Relaxed point defects in Sc4GaN3 (P63/mmc)

Each is one defect in a periodic cell, named by the atoms that it adds and removes. Nearby atoms may have rearranged, and its site needn't be the most stable one. Unless it was free, the lattice is the bulk crystal's, which may come from another functional.

One interstitial He atom (Ga14HeN42Sc56), relaxed in r2SCAN with the lattice free:
113
Lattice="6.4079 5.5494 0 1.602 -8.3241 0 0 0 -24.4265" pbc="T T T"
Sc 1.603 -6.483 -23.176
Sc 3.206 -3.71 -23.176
Sc 6.408 -3.712 -23.175
Sc 1.602 -0.933 -23.175
Sc 4.807 -0.935 -23.171
Sc 3.204 1.839 -23.176
Sc 6.411 1.84 -23.175
N 1.604 -4.635 -21.794
N 4.806 -4.635 -21.794
N 3.206 -1.86 -21.792
N 6.408 -1.86 -21.792
N 1.603 0.915 -21.794
N 4.807 0.914 -21.792
N 6.409 3.689 -21.795
Sc 3.205 -5.56 -20.643
Sc 1.603 -2.784 -20.644
Sc 4.807 -2.786 -20.642
Sc 3.204 -0.01 -20.642
Sc 6.41 -0.01 -20.642
Sc 4.808 2.764 -20.644
Sc 6.408 5.539 -20.644
Ga 1.611 -6.49 -18.334
Ga 3.196 -3.714 -18.334
Ga 6.414 -3.716 -18.334
Ga 1.595 -0.936 -18.334
Ga 4.807 -0.935 -18.334
Ga 3.206 1.85 -18.334
Ga 6.412 1.847 -18.334
Sc 3.205 -5.56 -16.025
Sc 1.603 -2.784 -16.024
Sc 4.807 -2.786 -16.027
Sc 3.204 -0.01 -16.027
Sc 6.41 -0.01 -16.027
Sc 4.808 2.764 -16.024
Sc 6.408 5.539 -16.024
N 1.604 -4.635 -14.874
N 4.806 -4.635 -14.874
N 3.206 -1.86 -14.876
N 6.408 -1.86 -14.876
N 1.603 0.915 -14.874
N 4.807 0.914 -14.876
N 6.409 3.689 -14.873
Sc 1.603 -6.483 -13.492
Sc 3.206 -3.71 -13.492
Sc 6.408 -3.712 -13.493
Sc 1.602 -0.933 -13.493
Sc 4.807 -0.935 -13.497
Sc 3.204 1.839 -13.492
Sc 6.411 1.84 -13.493
N 3.205 -5.56 -12.231
N 1.606 -2.786 -12.236
N 4.807 -2.786 -12.236
N 3.204 -0.01 -12.236
N 6.41 -0.01 -12.236
N 4.805 2.762 -12.236
N 6.408 5.542 -12.236
Sc 1.611 -4.634 -10.956
Sc 4.804 -4.642 -10.956
Sc 3.203 -1.86 -10.977
Sc 6.41 -1.862 -10.977
Sc 1.599 0.921 -10.956
Sc 4.808 0.917 -10.977
Sc 6.409 3.689 -10.965
N 1.622 -6.475 -9.573
N 3.204 -3.731 -9.573
N 6.412 -3.714 -9.611
N 1.598 -0.936 -9.611
N 4.807 -0.935 -9.62
N 6.411 1.844 -9.611
N 3.187 1.851 -9.573
Sc 4.821 -2.777 -8.463
Sc 3.205 -0.027 -8.463
Sc 6.395 -0.002 -8.463
Sc 3.205 -5.56 -8.379
Sc 1.606 -2.765 -8.43
Sc 4.822 2.752 -8.43
Sc 6.39 5.532 -8.43
He 3.205 -5.56 -6.121
Ga 1.043 -4.343 -6.121
Ga 5.34 -4.296 -6.121
Ga 3.354 -1.919 -6.121
Ga 6.386 -1.702 -6.121
Ga 1.63 0.284 -6.121
Ga 4.682 0.816 -6.121
Ga 6.409 3.689 -6.121
Sc 3.205 -5.56 -3.863
Sc 1.606 -2.765 -3.812
Sc 4.821 -2.777 -3.779
Sc 3.205 -0.027 -3.779
Sc 6.395 -0.002 -3.779
Sc 4.822 2.752 -3.812
Sc 6.39 5.532 -3.812
N 1.622 -6.475 -2.669
N 3.204 -3.731 -2.669
N 3.187 1.851 -2.669
N 6.412 -3.714 -2.631
N 1.598 -0.936 -2.631
N 4.807 -0.935 -2.622
N 6.411 1.844 -2.631
Sc 1.611 -4.634 -1.286
Sc 4.804 -4.642 -1.286
Sc 3.203 -1.86 -1.265
Sc 6.41 -1.862 -1.265
Sc 1.599 0.921 -1.286
Sc 4.808 0.917 -1.265
Sc 6.409 3.689 -1.276
N 3.205 -5.56 -0.011
N 1.606 -2.786 -0.006
N 4.807 -2.786 -0.006
N 3.204 -0.01 -0.006
N 6.41 -0.01 -0.006
N 4.805 2.762 -0.006
N 6.408 5.542 -0.006
